Relaxed point defects in Th2AuZn3 (Fmmm)

Each is one defect in a periodic cell, named by the atoms that it adds and removes. Nearby atoms may have rearranged, and its site needn't be the most stable one. Unless it was free, the lattice is the bulk crystal's, which may come from another functional.

One Zn vacancy (Au10Th20Zn29), relaxed in r2SCAN:
59
Lattice="7.1827 -4.5649 -7.9369 -7.1827 4.5649 -7.9369 -3.5913 13.6947 0" pbc="T T T"
Zn 0.274 2.342 -14.586
Zn -3.866 11.353 -14.586
Zn 0.095 4.555 -13.308
Zn -3.686 9.139 -13.308
Au 0 0 -13.171
Th -1.777 2.269 -11.944
Th -1.796 6.847 -11.869
Th -1.814 11.426 -11.944
Th 1.721 2.197 -11.796
Th -5.312 11.498 -11.796
Au 3.724 0.005 -10.614
Au -0.066 4.581 -10.615
Au -3.525 9.113 -10.615
Au -7.315 13.69 -10.614
Zn -3.559 4.56 -10.503
Zn -0.033 9.135 -10.503
Zn -3.317 2.331 -9.237
Zn -0.291 2.251 -9.216
Zn 3.81 2.326 -9.237
Zn -3.894 6.789 -9.224
Zn 0.302 6.905 -9.224
Zn -7.401 11.369 -9.237
Zn -3.3 11.444 -9.216
Zn -0.274 11.364 -9.237
Th 1.829 0.116 -8.002
Th 1.705 4.409 -7.983
Th -5.297 9.285 -7.983
Th -5.42 13.579 -8.002
Th 5.329 -0.13 -7.906
Th -5.462 4.416 -7.95
Th -1.735 4.732 -7.899
Th -1.857 8.963 -7.899
Th 1.87 9.278 -7.95
Th -8.92 13.824 -7.906
Zn -3.307 2.332 -6.649
Zn -0.286 2.254 -6.626
Zn 3.853 2.325 -6.647
Zn -3.874 6.794 -6.624
Zn 0.282 6.901 -6.624
Zn -7.444 11.369 -6.647
Zn -3.306 11.441 -6.626
Zn -0.285 11.363 -6.649
Zn 0 0 -5.391
Zn -3.667 4.558 -5.364
Zn 0.076 9.136 -5.364
Au 3.555 -0.01 -5.272
Au 0.12 4.596 -5.25
Au -3.711 9.099 -5.25
Au -7.146 13.705 -5.272
Th -1.796 6.847 -4.058
Th 1.801 2.278 -4.016
Th -5.393 11.416 -4.016
Th -1.792 2.276 -3.924
Th -1.8 11.419 -3.924
Au 0 0 -2.683
Zn -0.094 4.58 -2.579
Zn -3.497 9.114 -2.579
Zn 0.295 2.346 -1.298
Zn -3.886 11.349 -1.298
